Relaxed surfaces of GaBe4Te4As (R3m)

Miller indices refer to the conventional cell with roughly a = 4.0 Å, c = 48.6 Å. A slab's termination, or an adsorbate's site, needn't be the most stable one. Unless it was free, the lattice is the bulk crystal's, which may come from another functional.

A (10-14) slab (4 As, 16 Be, 4 Ga and 16 Te atoms), relaxed in r2SCAN+rVV10 with the first 16 atoms held:
40
Lattice="3.99 0 0 0 16.9148 0 0 0 26.8891" pbc="T T F"
Te 0 6.114 11.117
Be 1.995 10.343 11.116
Be 0 3.772 11.779
As 1.995 16.263 11.835
Te 0 9.868 12.448
Be 1.995 14.104 12.446
Te 1.995 3.308 13.108
Be 0 7.531 13.11
Ga 1.995 0.714 13.842
Te 0 13.622 13.78
Te 1.995 7.055 14.441
Be 0 11.284 14.441
Be 1.995 4.714 15.104
As 0 0.289 15.16
Te 1.995 10.809 15.773
Be 0 15.045 15.771
Te 0 11.978 7.004
Te 1.995 5.271 7.645
Ga 1.995 14.062 7.662
Be 0 9.972 8.212
As 0 15.384 8.34
Be 1.995 3.325 8.828
Te 1.995 8.958 9.068
Be 0 13.215 9.18
Te 0 2.342 9.735
Be 1.995 6.467 9.702
Te 1.995 12.669 10.508
Ga 0 16.615 10.479
Te 0 4.242 16.429
Be 1.995 8.451 16.423
Te 1.995 14.473 17.073
Ga 0 1.655 17.242
Te 0 7.821 17.74
Be 1.995 12.144 17.868
Be 1.995 16.477 18.204
As 1.995 1.544 18.725
Be 0 5.165 18.766
Be 0 9.794 18.766
Te 0 11.945 19.344
Te 1.995 5.086 19.987

A (10-14) slab (6 As, 24 Be, 6 Ga and 24 Te atoms), relaxed in r2SCAN+rVV10 with the first 20 atoms held:
60
Lattice="3.99 0 0 0 16.9148 0 0 0 33.5386" pbc="T T F"
Ga 1.995 0.714 13.842
Te 0 13.622 13.78
Te 1.995 7.055 14.441
Be 0 11.284 14.441
Be 1.995 4.714 15.104
As 0 0.289 15.16
Te 1.995 10.809 15.773
Be 0 15.045 15.771
Te 0 4.249 16.433
Be 1.995 8.472 16.434
Te 1.995 14.563 17.104
Ga 0 1.656 17.167
Te 0 7.996 17.766
Be 1.995 12.226 17.766
Be 0 5.655 18.429
As 1.995 1.23 18.484
Te 0 11.75 19.097
Be 1.995 15.987 19.095
Te 1.995 5.191 19.757
Be 0 9.413 19.759
Te 0 11.981 7.015
Te 1.995 5.276 7.612
Ga 1.995 14.032 7.686
Be 0 9.976 8.217
As 0 15.354 8.354
Be 1.995 3.34 8.805
Te 1.995 8.963 9.065
Be 0 13.192 9.222
Te 0 2.351 9.718
Be 1.995 6.478 9.66
Te 1.995 12.649 10.547
Ga 0 16.626 10.459
Te 0 6.13 11.074
Be 1.995 10.297 11.151
Be 0 3.781 11.755
As 1.995 16.272 11.808
Te 0 9.836 12.462
Be 1.995 14.145 12.483
Te 1.995 3.312 13.09
Be 0 7.484 13.1
Te 0 15.484 20.388
Ga 1.995 2.61 20.503
Te 1.995 8.912 21.076
Be 0 13.166 21.102
As 0 2.215 21.834
Be 1.995 6.549 21.827
Be 0 0.049 22.289
Te 1.995 12.704 22.449
Te 0 6.107 23.136
Be 1.995 10.332 23.052
Te 1.995 16.377 23.636
Ga 0 3.521 23.953
Te 0 9.721 24.383
Be 1.995 14.078 24.507
Be 1.995 1.423 24.832
As 1.995 3.385 25.432
Be 0 7.088 25.449
Be 0 11.711 25.395
Te 0 13.864 25.982
Te 1.995 6.984 26.672
